Relaxed structures: NbTe2

In NbTe2, every Nb atom was replaced by Ta or W. Each began in the structure of NbTe2, and the atoms and the lattice relaxed within its symmetry.

NbTe2 (P63/mmc), relaxed in r2SCAN+rVV10 (VASP):
{"group": "P6_3/mmc", "cell": {"a": 3.702, "c": 27.156}, "sites": [["Nb", "2a", 0, 0, 0], ["Nb", "2b", 0, 0, 0.25], ["Te", "4f", "1/3", "2/3", 0.0668], ["Te", "4f", "1/3", "2/3", 0.6836]]}

NbTe2 (P63/mmc), relaxed in rev-vdW-DF2 (Quantum ESPRESSO):
{"group": "P6_3/mmc", "cell": {"a": 3.696, "c": 26.749}, "sites": [["Nb", "2a", 0, 0, 0], ["Nb", "2b", 0, 0, 0.25], ["Te", "4f", "1/3", "2/3", 0.0685], ["Te", "4f", "1/3", "2/3", 0.682]]}

TaTe2 (P63/mmc), relaxed in r2SCAN+rVV10 (VASP):
{"group": "P6_3/mmc", "cell": {"a": 3.699, "c": 27.672}, "sites": [["Ta", "2a", 0, 0, 0], ["Ta", "2b", 0, 0, 0.25], ["Te", "4f", "1/3", "2/3", 0.0653], ["Te", "4f", "1/3", "2/3", 0.6848]]}

TaTe2 (P63/mmc), relaxed in rev-vdW-DF2 (Quantum ESPRESSO):
{"group": "P6_3/mmc", "cell": {"a": 3.692, "c": 27.198}, "sites": [["Ta", "2a", 0, 0, 0], ["Ta", "2b", 0, 0, 0.25], ["Te", "4f", "1/3", "2/3", 0.0671], ["Te", "4f", "1/3", "2/3", 0.683]]}

WTe2 (P63/mmc), unstable to distortion according to a learned potential, relaxed in r2SCAN+rVV10 (VASP):
{"group": "P6_3/mmc", "cell": {"a": 3.541, "c": 29.224}, "sites": [["Te", "4f", "1/3", "2/3", 0.0623], ["Te", "4f", "1/3", "2/3", 0.6883], ["W", "2a", 0, 0, 0], ["W", "2b", 0, 0, 0.25]]}

WTe2 (P63/mmc), unstable to distortion according to a learned potential, relaxed in rev-vdW-DF2 (Quantum ESPRESSO):
{"group": "P6_3/mmc", "cell": {"a": 3.546, "c": 28.948}, "sites": [["Te", "4f", "1/3", "2/3", 0.0637], ["Te", "4f", "1/3", "2/3", 0.687], ["W", "2a", 0, 0, 0], ["W", "2b", 0, 0, 0.25]]}
